Relaxed point defects in Ti2TaMo2Ru2 (Pnma)

Each is one defect in a periodic cell, named by the atoms that it adds and removes. Nearby atoms may have rearranged, and its site needn't be the most stable one. Unless it was free, the lattice is the bulk crystal's, which may come from another functional.

One Ti vacancy (Mo32Ru32Ta16Ti31), relaxed in r2SCAN:
111
Lattice="6.2338 -6.2382 0 12.4675 0 0 24.9351 0 22.0631" pbc="T T T"
Mo 5.45 -3.904 0.768
Mo 8.576 -3.904 0.765
Mo 11.678 -3.897 0.764
Mo 14.816 -3.897 0.761
Mo 2.343 -0.775 0.765
Mo 5.444 -0.781 0.764
Mo 8.582 -0.781 0.761
Mo 11.684 -0.774 0.768
Ta 13.245 -5.458 2.434
Ta 7.011 -2.347 2.448
Ta 13.245 -2.332 2.448
Ti 10.123 -5.458 2.46
Ti 16.37 -5.458 2.46
Ta 19.479 -5.458 2.54
Ti 10.13 -2.339 2.46
Ti 16.363 -2.34 2.46
Ru 8.599 -3.877 3.977
Ru 11.688 -3.907 3.995
Ru 14.802 -3.907 3.995
Ru 17.891 -3.877 3.977
Ru 5.455 -0.772 3.995
Ru 8.568 -0.771 3.995
Ru 11.658 -0.802 3.977
Ru 14.833 -0.802 3.977
Ti 13.245 -5.458 5.52
Ti 16.447 -5.458 5.509
Ti 22.511 -5.458 5.508
Ti 19.479 -2.424 5.522
Ti 10.128 -2.339 5.508
Ti 13.245 -2.255 5.522
Ti 16.362 -2.339 5.508
Ru 14.789 -3.907 7.035
Ru 24.168 -3.907 7.034
Ru 17.934 -0.772 7.034
Ru 21.023 -0.772 7.035
Ru 17.907 -3.877 7.051
Ru 21.05 -3.877 7.051
Ru 11.673 -0.802 7.051
Ru 14.816 -0.801 7.051
Ti 19.479 -5.458 8.483
Ta 16.371 -5.458 8.582
Ta 22.586 -5.458 8.582
Ti 25.713 -5.458 8.582
Ti 13.246 -2.332 8.571
Ta 16.362 -2.339 8.581
Ti 19.48 -2.347 8.571
Ta 22.595 -2.34 8.581
Mo 17.936 -3.902 10.27
Mo 21.025 -3.903 10.267
Mo 24.164 -3.899 10.269
Mo 27.264 -3.899 10.266
Mo 14.791 -0.776 10.267
Mo 17.93 -0.78 10.269
Mo 21.03 -0.78 10.266
Mo 24.169 -0.776 10.27
Mo 19.471 -5.458 11.768
Mo 22.606 -5.458 11.777
Mo 25.704 -5.458 11.774
Mo 28.841 -5.458 11.777
Mo 16.373 -2.339 11.777
Mo 19.47 -2.34 11.773
Mo 22.607 -2.339 11.777
Mo 25.704 -2.339 11.773
Ta 21.041 -3.899 13.444
Ta 27.274 -3.899 13.445
Ta 21.041 -0.78 13.445
Ta 27.275 -0.78 13.444
Ti 24.156 -3.899 13.457
Ti 30.39 -3.899 13.455
Ti 17.923 -0.78 13.457
Ti 24.156 -0.78 13.455
Ru 22.605 -5.458 15.015
Ru 25.71 -5.458 15.016
Ru 28.839 -5.458 15.015
Ru 31.944 -5.458 15.014
Ru 19.476 -2.34 15.015
Ru 22.605 -2.339 15.014
Ru 25.71 -2.339 15.015
Ru 28.839 -2.339 15.014
Ti 24.158 -3.899 16.542
Ti 30.392 -3.899 16.543
Ti 24.158 -0.78 16.543
Ti 30.391 -0.78 16.542
Ti 27.275 -3.899 16.553
Ti 33.508 -3.899 16.554
Ti 21.041 -0.78 16.553
Ti 27.274 -0.78 16.554
Ru 28.827 -5.458 18.08
Ru 31.956 -5.458 18.083
Ru 35.06 -5.458 18.081
Ru 38.19 -5.458 18.08
Ru 25.722 -2.339 18.081
Ru 28.827 -2.339 18.081
Ru 31.956 -2.34 18.081
Ru 35.061 -2.339 18.081
Ti 27.274 -3.899 19.637
Ti 33.507 -3.899 19.641
Ta 36.625 -3.899 19.649
Ti 27.273 -0.78 19.641
Ta 30.392 -0.78 19.649
Ti 33.507 -0.78 19.637
Ta 30.392 -3.899 19.653
Ta 24.158 -0.78 19.653
Mo 31.958 -5.458 21.328
Mo 35.055 -5.458 21.323
Mo 38.192 -5.458 21.316
Mo 41.29 -5.458 21.323
Mo 28.821 -2.339 21.321
Mo 31.958 -2.34 21.319
Mo 35.055 -2.339 21.321
Mo 38.192 -2.338 21.319

One Ta vacancy (Mo32Ru32Ta15Ti32), relaxed in r2SCAN:
111
Lattice="6.2338 -6.2382 0 12.4675 0 0 24.9351 0 22.0631" pbc="T T T"
Mo 5.445 -3.898 0.76
Mo 8.582 -3.899 0.756
Mo 11.678 -3.899 0.759
Mo 14.815 -3.899 0.757
Mo 2.348 -0.779 0.756
Mo 5.445 -0.779 0.759
Mo 8.581 -0.78 0.757
Mo 11.679 -0.78 0.76
Ta 13.245 -5.458 2.441
Ti 16.363 -5.458 2.448
Ta 19.48 -5.458 2.441
Ta 7.012 -2.339 2.447
Ta 13.246 -2.339 2.447
Ti 10.13 -5.458 2.477
Ti 10.13 -2.341 2.452
Ti 16.364 -2.338 2.452
Ru 8.582 -3.904 3.986
Ru 11.676 -3.904 3.986
Ru 14.811 -3.9 3.994
Ru 17.914 -3.9 3.993
Ru 5.443 -0.775 3.986
Ru 8.578 -0.779 3.994
Ru 11.68 -0.779 3.993
Ru 14.815 -0.775 3.986
Ti 13.227 -5.458 5.55
Ti 16.363 -5.458 5.52
Ti 19.499 -5.458 5.549
Ti 10.129 -2.359 5.533
Ti 16.363 -2.32 5.533
Ti 13.246 -2.339 5.569
Ti 19.48 -2.339 5.569
Ti 22.597 -5.458 5.662
Ru 21.011 -3.875 7.033
Ru 24.184 -3.874 7.033
Ru 14.777 -0.804 7.033
Ru 17.951 -0.805 7.033
Ru 14.809 -3.907 7.054
Ru 17.917 -3.907 7.053
Ru 11.683 -0.772 7.053
Ru 21.042 -0.772 7.054
Ta 16.363 -5.458 8.609
Ti 19.539 -5.458 8.586
Ti 25.658 -5.458 8.586
Ta 22.597 -2.406 8.599
Ti 13.248 -2.339 8.61
Ta 16.363 -2.272 8.599
Ti 19.482 -2.34 8.61
Mo 17.933 -3.893 10.269
Mo 21.048 -3.921 10.264
Mo 24.147 -3.917 10.272
Mo 27.263 -3.893 10.265
Mo 14.814 -0.758 10.264
Mo 17.913 -0.762 10.272
Mo 21.029 -0.786 10.265
Mo 24.167 -0.785 10.269
Mo 19.478 -5.458 11.764
Mo 22.606 -5.458 11.775
Mo 25.697 -5.458 11.763
Mo 28.841 -5.458 11.772
Mo 16.374 -2.33 11.769
Mo 19.47 -2.339 11.775
Mo 22.608 -2.349 11.769
Mo 25.704 -2.339 11.775
Ta 21.039 -3.898 13.427
Ti 24.156 -3.899 13.439
Ta 27.273 -3.898 13.434
Ti 30.391 -3.898 13.447
Ti 17.922 -0.78 13.439
Ta 21.039 -0.78 13.434
Ti 24.157 -0.781 13.447
Ta 27.273 -0.78 13.427
Ru 22.602 -5.458 15.009
Ru 25.709 -5.458 15.011
Ru 28.838 -5.458 15.01
Ru 31.942 -5.458 15.012
Ru 19.475 -2.339 15.01
Ru 22.604 -2.339 15.011
Ru 25.709 -2.34 15.01
Ru 28.838 -2.339 15.011
Ti 24.157 -3.899 16.528
Ti 27.274 -3.899 16.541
Ti 30.39 -3.899 16.53
Ti 33.507 -3.899 16.538
Ti 21.04 -0.779 16.541
Ti 24.156 -0.78 16.53
Ti 27.273 -0.78 16.538
Ti 30.391 -0.78 16.528
Ru 28.826 -5.458 18.074
Ru 31.955 -5.458 18.075
Ru 35.06 -5.458 18.075
Ru 38.189 -5.458 18.074
Ru 25.721 -2.339 18.074
Ru 28.826 -2.339 18.074
Ru 31.955 -2.339 18.074
Ru 35.06 -2.339 18.074
Ti 27.273 -3.899 19.628
Ta 30.391 -3.899 19.64
Ti 33.507 -3.899 19.627
Ta 36.625 -3.899 19.639
Ta 24.157 -0.78 19.64
Ti 27.273 -0.78 19.627
Ta 30.391 -0.78 19.639
Ti 33.507 -0.78 19.628
Mo 31.957 -5.458 21.313
Mo 35.055 -5.458 21.317
Mo 38.192 -5.458 21.313
Mo 41.289 -5.458 21.316
Mo 28.821 -2.34 21.317
Mo 31.958 -2.339 21.313
Mo 35.055 -2.339 21.317
Mo 38.192 -2.339 21.313

One Mo vacancy (Mo31Ru32Ta16Ti32), relaxed in r2SCAN:
111
Lattice="6.2338 -6.2382 0 12.4675 0 0 24.9351 0 22.0631" pbc="T T T"
Mo 5.445 -3.899 0.754
Mo 8.582 -3.899 0.75
Mo 11.678 -3.899 0.754
Mo 14.816 -3.899 0.75
Mo 2.348 -0.78 0.75
Mo 5.445 -0.78 0.754
Mo 8.582 -0.78 0.75
Mo 11.678 -0.78 0.754
Ti 10.129 -5.458 2.437
Ta 13.245 -5.458 2.424
Ti 16.363 -5.458 2.438
Ta 19.479 -5.458 2.426
Ta 7.011 -2.339 2.425
Ti 10.129 -2.339 2.439
Ta 13.245 -2.339 2.425
Ti 16.363 -2.339 2.439
Ru 8.577 -3.897 3.986
Ru 11.681 -3.899 3.988
Ru 14.809 -3.899 3.988
Ru 17.913 -3.897 3.986
Ru 5.447 -0.779 3.988
Ru 8.576 -0.779 3.988
Ru 11.679 -0.781 3.986
Ru 14.811 -0.781 3.986
Ti 13.245 -5.458 5.528
Ti 16.359 -5.458 5.517
Ti 19.479 -5.458 5.528
Ti 22.598 -5.458 5.517
Ti 10.128 -2.339 5.523
Ti 13.246 -2.342 5.528
Ti 16.362 -2.339 5.523
Ti 19.479 -2.336 5.528
Ru 17.929 -3.901 7.046
Ru 21.028 -3.902 7.045
Ru 11.695 -0.777 7.046
Ru 14.794 -0.777 7.045
Ru 14.798 -3.9 7.056
Ru 24.159 -3.899 7.056
Ru 17.925 -0.779 7.056
Ru 21.032 -0.779 7.056
Ta 16.382 -5.458 8.624
Ti 19.481 -5.458 8.592
Ta 22.579 -5.458 8.623
Ti 25.714 -5.458 8.603
Ti 19.477 -2.355 8.609
Ti 13.244 -2.324 8.609
Ta 16.361 -2.339 8.624
Ta 22.595 -2.339 8.624
Mo 17.957 -3.924 10.323
Mo 21.001 -3.918 10.309
Mo 24.162 -3.895 10.283
Mo 27.269 -3.895 10.279
Mo 14.768 -0.76 10.309
Mo 17.928 -0.784 10.283
Mo 21.035 -0.784 10.279
Mo 24.191 -0.755 10.323
Mo 22.592 -5.458 11.783
Mo 25.702 -5.458 11.783
Mo 28.843 -5.458 11.784
Mo 16.375 -2.34 11.797
Mo 19.472 -2.345 11.779
Mo 22.609 -2.339 11.797
Mo 25.706 -2.334 11.779
Ta 21.003 -3.935 13.41
Ti 30.425 -3.936 13.431
Ti 24.191 -0.743 13.431
Ta 27.237 -0.744 13.41
Ti 24.145 -3.892 13.468
Ta 27.279 -3.891 13.453
Ti 17.911 -0.787 13.468
Ta 21.045 -0.788 13.453
Ru 22.601 -5.458 15.008
Ru 25.71 -5.458 15.013
Ru 28.847 -5.458 15.007
Ru 31.953 -5.458 15.031
Ru 19.476 -2.345 15.008
Ru 22.602 -2.342 15.008
Ru 25.71 -2.334 15.008
Ru 28.835 -2.336 15.008
Ti 24.156 -3.898 16.53
Ti 27.275 -3.898 16.543
Ti 30.39 -3.896 16.528
Ti 33.512 -3.897 16.535
Ti 21.041 -0.781 16.543
Ti 24.156 -0.782 16.528
Ti 27.278 -0.782 16.535
Ti 30.39 -0.781 16.53
Ru 28.826 -5.458 18.075
Ru 31.956 -5.458 18.082
Ru 35.061 -5.458 18.075
Ru 38.19 -5.458 18.073
Ru 25.723 -2.34 18.075
Ru 28.827 -2.339 18.074
Ru 31.956 -2.339 18.075
Ru 35.061 -2.339 18.074
Ti 27.273 -3.899 19.623
Ta 30.392 -3.899 19.635
Ti 33.507 -3.899 19.622
Ta 36.626 -3.899 19.634
Ta 24.158 -0.78 19.635
Ti 27.273 -0.78 19.622
Ta 30.392 -0.78 19.634
Ti 33.507 -0.78 19.623
Mo 31.958 -5.458 21.312
Mo 35.055 -5.458 21.312
Mo 38.192 -5.458 21.307
Mo 41.289 -5.458 21.312
Mo 28.821 -2.339 21.312
Mo 31.958 -2.339 21.308
Mo 35.055 -2.339 21.312
Mo 38.192 -2.339 21.308

One Ru vacancy (Mo32Ru31Ta16Ti32), relaxed in r2SCAN:
111
Lattice="6.2338 -6.2382 0 12.4675 0 0 24.9351 0 22.0631" pbc="T T T"
Mo 5.444 -3.899 0.75
Mo 8.581 -3.898 0.748
Mo 14.815 -3.899 0.746
Mo 2.347 -0.78 0.748
Mo 8.581 -0.78 0.746
Mo 11.678 -0.779 0.75
Mo 11.678 -3.898 0.751
Mo 5.445 -0.78 0.751
Ti 10.129 -5.458 2.433
Ta 13.245 -5.458 2.42
Ti 16.363 -5.458 2.431
Ta 19.478 -5.458 2.42
Ta 7.011 -2.339 2.419
Ti 10.129 -2.339 2.432
Ta 13.245 -2.339 2.419
Ti 16.363 -2.34 2.432
Ru 8.576 -3.899 3.985
Ru 11.681 -3.899 3.984
Ru 14.81 -3.899 3.985
Ru 17.914 -3.899 3.985
Ru 5.447 -0.78 3.984
Ru 8.576 -0.78 3.985
Ru 11.68 -0.78 3.985
Ru 14.81 -0.78 3.985
Ti 13.245 -5.458 5.524
Ti 16.362 -5.458 5.513
Ti 19.48 -5.458 5.524
Ti 22.596 -5.458 5.512
Ti 10.128 -2.339 5.513
Ti 13.246 -2.339 5.523
Ti 16.362 -2.339 5.513
Ti 19.479 -2.339 5.523
Ru 14.798 -3.899 7.049
Ru 17.927 -3.899 7.049
Ru 21.031 -3.898 7.048
Ru 24.162 -3.898 7.048
Ru 11.693 -0.78 7.049
Ru 14.797 -0.781 7.048
Ru 17.928 -0.781 7.048
Ru 21.031 -0.78 7.049
Ta 16.364 -5.458 8.616
Ti 19.48 -5.458 8.603
Ta 22.598 -5.458 8.61
Ti 25.717 -5.458 8.603
Ti 13.248 -2.339 8.607
Ta 16.363 -2.341 8.616
Ti 19.482 -2.339 8.607
Ta 22.597 -2.337 8.616
Mo 17.935 -3.898 10.294
Mo 21.028 -3.896 10.279
Mo 24.172 -3.895 10.281
Mo 27.265 -3.898 10.289
Mo 14.794 -0.783 10.279
Mo 17.938 -0.784 10.281
Mo 21.031 -0.78 10.289
Mo 24.169 -0.78 10.294
Mo 19.482 -5.458 11.791
Mo 22.606 -5.458 11.755
Mo 25.697 -5.458 11.793
Mo 28.844 -5.458 11.796
Mo 16.376 -2.329 11.796
Mo 19.476 -2.342 11.797
Mo 22.61 -2.349 11.796
Mo 25.71 -2.336 11.797
Ta 21.085 -3.939 13.499
Ti 24.124 -3.936 13.508
Ta 27.273 -3.893 13.46
Ti 30.4 -3.892 13.47
Ta 21.039 -0.786 13.46
Ti 24.166 -0.786 13.47
Ti 17.89 -0.743 13.508
Ta 27.319 -0.739 13.499
Ru 25.732 -5.458 15.023
Ru 28.842 -5.458 15.016
Ru 31.936 -5.458 15.013
Ru 28.835 -2.353 15.017
Ru 19.474 -2.337 15.019
Ru 22.601 -2.326 15.017
Ru 25.708 -2.342 15.019
Ti 24.11 -3.942 16.488
Ti 30.394 -3.893 16.538
Ti 33.542 -3.937 16.512
Ti 24.161 -0.786 16.538
Ti 27.308 -0.742 16.512
Ti 30.344 -0.736 16.488
Ti 27.266 -3.894 16.552
Ti 21.033 -0.785 16.552
Ru 28.825 -5.458 18.076
Ru 31.954 -5.458 18.074
Ru 35.054 -5.458 18.085
Ru 38.185 -5.458 18.073
Ru 25.719 -2.34 18.066
Ru 28.824 -2.338 18.074
Ru 31.953 -2.339 18.066
Ru 35.058 -2.341 18.074
Ti 27.271 -3.898 19.617
Ta 30.391 -3.898 19.629
Ti 33.504 -3.896 19.615
Ta 36.625 -3.898 19.624
Ta 24.157 -0.781 19.629
Ti 27.27 -0.783 19.615
Ta 30.392 -0.781 19.624
Ti 33.505 -0.781 19.617
Mo 31.959 -5.458 21.305
Mo 35.055 -5.458 21.316
Mo 38.19 -5.458 21.305
Mo 41.288 -5.458 21.307
Mo 28.82 -2.338 21.308
Mo 31.957 -2.339 21.304
Mo 35.054 -2.34 21.308
Mo 38.191 -2.34 21.304
